Relaxed structures from a DFT study of gaseous Zr(vinyl)(OMe)3; name: trimethoxo(vinyl)zirconium

They can include metastable forms and fragments. An ion may have rearranged or come apart. Learned potentials proposed many of the starting structures.

The neutral form of Zr(vinyl)(OMe)3 (5 C, 12 H, 3 O and 1 Zr atoms, singlet), relaxed in ωB97X-D3(BJ):
21
pbc="F F F"
Zr 0.07 0.11 0.143
C -2.172 -1.117 1.937
C -1.147 -0.248 1.987
H -2.813 -1.344 2.803
H -2.43 -1.658 1.016
H -0.979 0.237 2.963
C -1.182 -1.777 -2.28
O -0.717 -1.015 -1.206
H -1.502 -1.128 -3.114
H -0.393 -2.455 -2.651
H -2.046 -2.391 -1.97
C 3.223 -0.729 0.741
O 1.881 -0.384 0.564
H 3.874 0.155 0.627
H 3.534 -1.488 0.002
H 3.382 -1.147 1.751
C -0.117 3.319 -0.677
O -0.073 1.984 -0.269
H 0.892 3.767 -0.662
H -0.519 3.403 -1.702
H -0.766 3.906 -0.003

The cation of Zr(vinyl)(OMe)3 (5 C, 12 H, 3 O and 1 Zr atoms, charge +1, doublet), relaxed in ωB97X-D3(BJ):
21
pbc="F F F"
Zr -0.17 -0.048 0.044
C 0.426 0.286 2.87
C -0.773 -0.1 2.468
H 1.051 -0.367 3.506
H 0.873 1.249 2.577
H -1.518 -0.857 2.743
C -2.115 -2.266 -1.421
O -1.326 -1.354 -0.675
H -2.779 -2.816 -0.737
H -2.725 -1.718 -2.155
H -1.462 -2.98 -1.945
C 3.008 -0.755 -0.477
O 1.669 -0.455 -0.122
H 3.464 0.111 -0.98
H 3.029 -1.625 -1.15
H 3.582 -0.989 0.432
C -0.858 2.991 -1.023
O -0.57 1.73 -0.443
H -1.619 2.875 -1.809
H -1.243 3.668 -0.245
H 0.057 3.42 -1.457

The anion of Zr(vinyl)(OMe)3 (5 C, 12 H, 3 O and 1 Zr atoms, charge -1, doublet), relaxed in ωB97X-D3(BJ):
21
pbc="F F F"
Zr 0.418 -0.085 -0.239
C -2.173 0.859 1.577
C -1.484 -0.18 1.052
H -1.83 1.896 1.449
H -3.098 0.746 2.171
H -1.945 -1.165 1.269
C -1.249 -2.47 -1.688
O -0.181 -1.781 -1.153
H -1.5 -2.125 -2.716
H -1.037 -3.559 -1.758
H -2.17 -2.356 -1.076
C 3.3 -1.107 0.91
O 2.353 -0.504 0.108
H 3.018 -1.089 1.985
H 4.287 -0.601 0.826
H 3.459 -2.174 0.637
C -0.043 3.162 -0.679
O 0.393 1.918 -0.282
H 0.553 3.973 -0.207
H 0.035 3.301 -1.78
H -1.106 3.34 -0.406

The neutral form of Zr(vinyl)(OMe)2 (4 C, 9 H, 2 O and 1 Zr atoms, doublet), relaxed in ωB97X-D3(BJ):
16
pbc="F F F"
Zr -0.381 -0.147 0.081
C -1.33 -0.221 2.459
C -1.516 0.854 1.673
H -0.663 -1.069 2.155
H -1.771 -0.42 3.445
H -2.177 1.655 2.022
C -1.264 0.324 -3.078
O -1.002 0.119 -1.721
H -1.43 1.396 -3.284
H -0.418 -0.02 -3.7
H -2.167 -0.23 -3.386
C 2.868 -0.449 0.676
O 1.502 -0.425 0.386
H 3.333 0.526 0.449
H 3.38 -1.223 0.077
H 3.038 -0.671 1.745

The cation of Zr(vinyl)(OMe)2 (4 C, 9 H, 2 O and 1 Zr atoms, charge +1, singlet), relaxed in ωB97X-D3(BJ):
16
pbc="F F F"
Zr -0.219 -0.468 0.42
C -1.659 0.246 2.332
C -1.18 1.135 1.455
H -2.294 0.413 3.21
H -1.439 -0.862 2.25
H -1.397 2.203 1.538
C -1.332 -0.577 -2.665
O -0.93 -0.603 -1.299
H -2.301 -0.063 -2.746
H -0.576 -0.045 -3.259
H -1.429 -1.61 -3.03
C 3.017 0.061 0.351
O 1.628 -0.223 0.485
H 3.276 0.906 1.005
H 3.241 0.315 -0.695
H 3.594 -0.826 0.648

The anion of Zr(vinyl)(OMe)2 (4 C, 9 H, 2 O and 1 Zr atoms, charge -1, singlet), relaxed in ωB97X-D3(BJ):
16
pbc="F F F"
Zr -0.26 -0.02 -0.098
C -1.068 -0.692 2.849
C -1.644 -0.273 1.704
H 0.015 -0.879 2.916
H -1.619 -0.873 3.789
H -2.736 -0.12 1.766
C -1.512 0.386 -3.146
O -1.139 0.189 -1.831
H -2.589 0.167 -3.295
H -1.339 1.434 -3.464
H -0.943 -0.271 -3.834
C 3 0.194 0.531
O 1.632 0.075 0.384
H 3.349 1.213 0.27
H 3.542 -0.523 -0.119
H 3.311 -0.007 1.577
